Relaxed surfaces of Zr3TiO (Pm-3m)

Miller indices refer to the conventional cell with roughly a = 4.5 Å. A slab's termination, or an adsorbate's site, needn't be the most stable one. Unless it was free, the lattice is the bulk crystal's, which may come from another functional.

A (100) slab (3 O, 3 Ti and 9 Zr atoms), relaxed in r2SCAN with the first 5 atoms held:
15
Lattice="4.4764 0 0 0 4.4764 0 0 0 26.1911" pbc="T T F"
Ti 0 0 11.976
Zr 2.238 2.238 11.976
Zr 2.238 0 14.215
Zr 0 2.238 14.215
O 2.238 2.238 14.215
Zr 2.238 2.238 7.552
Ti 0 0 7.698
Zr 2.238 0 9.711
Zr 0 2.238 9.711
O 2.238 2.238 9.773
Zr 2.238 2.238 16.44
Ti 0 0 16.497
Zr 2.238 0 18.534
Zr 0 2.238 18.534
O 2.238 2.238 18.846

A (111) slab (6 O, 6 Ti and 18 Zr atoms), relaxed in r2SCAN with the first 10 atoms held:
30
Lattice="6.3306 0 0 3.1653 5.4825 0 0 0 29.2146" pbc="T T F"
Ti 0 0 12.669
Zr 3.165 0 12.669
Zr 1.583 2.741 12.669
Zr 4.748 2.741 12.669
O 3.165 1.827 13.961
Zr 1.583 0.914 15.253
Zr 4.748 0.914 15.253
Zr 3.165 3.655 15.253
Ti 6.331 3.655 15.253
O 0 0 16.546
Zr 1.601 0.924 7.542
Zr 4.73 0.924 7.542
Zr 3.165 3.634 7.542
Ti 6.331 3.655 7.692
O 0 0 8.788
Ti 3.165 1.827 9.968
Zr 6.331 1.826 10.083
Zr 4.746 4.57 10.083
Zr 7.915 4.57 10.083
O 6.331 3.655 11.387
Ti 3.165 1.827 17.842
Zr 6.331 1.833 17.848
Zr 4.753 4.566 17.848
Zr 7.909 4.566 17.848
O 6.331 3.655 19.153
Ti 0 0 20.163
Zr 4.779 2.759 20.49
Zr 7.883 2.759 20.49
Zr 6.331 5.447 20.49
O 3.165 1.827 21.401

A (310) slab (16 O, 16 Ti and 48 Zr atoms), relaxed in r2SCAN:
80
Lattice="8.9529 0 0 0 14.1557 0 0 0 26.3246" pbc="T T F"
Zr 2.238 0.673 7.811
Zr 2.238 7.274 7.757
O 2.238 12.704 8.138
O 6.715 12.596 8.254
Zr 4.528 12.819 8.432
Zr 8.901 12.819 8.432
Ti 0.088 5.625 8.465
Ti 4.388 5.625 8.465
Zr 2.238 10.644 8.942
Zr 6.715 3.419 9.005
Zr 2.238 3.702 8.962
Zr 6.715 10.748 9.315
Zr 4.501 8.448 9.629
Zr 8.928 8.448 9.629
O 2.238 8.484 9.563
O 6.715 8.556 9.551
Ti 0.132 1.454 9.657
Ti 4.345 1.454 9.657
Zr 6.715 6.351 10.106
Zr 6.715 13.777 10.207
Zr 2.238 13.312 10.412
Zr 2.238 6.409 10.557
O 6.715 4.267 11.038
Ti 0.044 11.312 11.008
Ti 4.433 11.312 11.008
O 2.238 4.24 11.115
Zr 4.487 4.243 11.05
Zr 8.942 4.243 11.05
Zr 2.238 2.073 11.637
Zr 2.238 9.28 11.726
Zr 6.715 9.014 11.801
Zr 6.715 2.192 11.871
Zr 4.485 0.026 12.385
O 6.715 0.006 12.432
Zr 8.944 0.026 12.385
Ti 4.486 7.102 12.407
Ti 8.943 7.102 12.407
O 2.238 14.137 12.497
Zr 6.715 11.986 12.952
Zr 6.715 5.116 13.079
Zr 2.238 4.793 13.246
Zr 2.238 12.078 13.373
O 6.715 9.928 13.828
Ti 0.01 2.807 13.918
Ti 4.467 2.807 13.918
Zr 0.008 9.883 13.939
O 2.238 9.903 13.892
Zr 4.468 9.883 13.939
Zr 2.238 0.895 14.524
Zr 2.238 7.717 14.454
Zr 6.715 0.629 14.599
Zr 6.715 7.836 14.688
O 6.715 5.669 15.209
O 2.238 5.642 15.287
Zr 0.011 5.666 15.275
Zr 4.466 5.666 15.275
Ti 4.52 12.753 15.316
Ti 8.909 12.753 15.316
Zr 6.715 3.5 15.768
Zr 6.715 10.753 15.912
Zr 2.238 10.288 16.118
Zr 2.238 3.558 16.219
Zr 0.025 1.461 16.696
Zr 4.452 1.461 16.696
Ti 4.608 8.455 16.668
Ti 8.821 8.455 16.668
O 2.238 1.353 16.774
O 6.715 1.425 16.762
Zr 2.238 13.316 17.009
Zr 2.238 6.49 17.319
Zr 6.715 6.207 17.362
Zr 6.715 13.421 17.382
Ti 4.565 4.284 17.859
Ti 8.865 4.284 17.859
Zr 0.052 11.246 17.892
Zr 4.425 11.246 17.892
O 2.238 11.469 18.07
O 6.715 11.361 18.186
Zr 6.715 9.236 18.513
Zr 6.715 2.635 18.568

A (211) slab (12 O, 12 Ti and 36 Zr atoms), relaxed in r2SCAN:
60
Lattice="6.3306 0 0 0 15.5068 0 0 0 25.965" pbc="T T F"
Zr 1.602 0.381 8.046
Zr 4.729 0.381 8.046
Zr 3.165 2.955 8.224
O 0 14.327 8.387
Ti 0 2.617 8.609
Zr 3.165 10.335 8.595
O 0 6.407 8.674
Ti 0 10.574 8.665
Zr 1.542 12.943 9.243
Zr 4.788 12.943 9.243
Zr 1.615 5.354 9.405
Zr 4.716 5.354 9.405
Zr 0 8.014 10.012
O 3.165 3.882 10.225
Ti 3.165 7.827 10.31
O 3.165 11.716 10.253
Ti 3.165 15.492 10.404
Zr 0 15.356 10.487
Zr 1.579 2.527 11.051
Zr 4.752 2.527 11.051
Zr 1.588 10.428 11.207
Zr 4.742 10.428 11.207
O 0 9.063 12.034
Ti 0 12.901 12.016
Zr 3.165 13.043 12.022
O 0 1.294 12.14
Zr 3.165 5.034 12.133
Ti 0 5.124 12.068
Zr 1.579 7.658 12.754
Zr 4.752 7.658 12.754
Zr 1.586 0.096 13.211
Zr 4.744 0.096 13.211
Zr 0 2.719 13.832
O 3.165 6.459 13.825
Ti 3.165 2.63 13.897
Zr 0 10.217 13.943
Ti 3.165 10.359 13.949
O 3.165 14.197 13.931
Zr 1.577 12.832 14.758
Zr 4.754 12.832 14.758
Zr 1.587 5.227 14.914
Zr 4.744 5.227 14.914
Zr 3.165 7.904 15.478
Ti 0 7.768 15.561
O 0 3.872 15.74
O 0 11.544 15.712
Ti 0 15.434 15.655
Zr 3.165 15.246 15.953
Zr 1.55 2.399 16.56
Zr 4.78 2.399 16.56
Zr 1.623 10.317 16.722
Zr 4.708 10.317 16.722
O 3.165 1.346 17.291
Ti 3.165 12.686 17.3
Ti 3.165 5.136 17.356
Zr 0 12.925 17.37
O 3.165 8.933 17.578
Zr 0 4.799 17.741
Zr 1.564 7.373 17.919
Zr 4.767 7.373 17.919
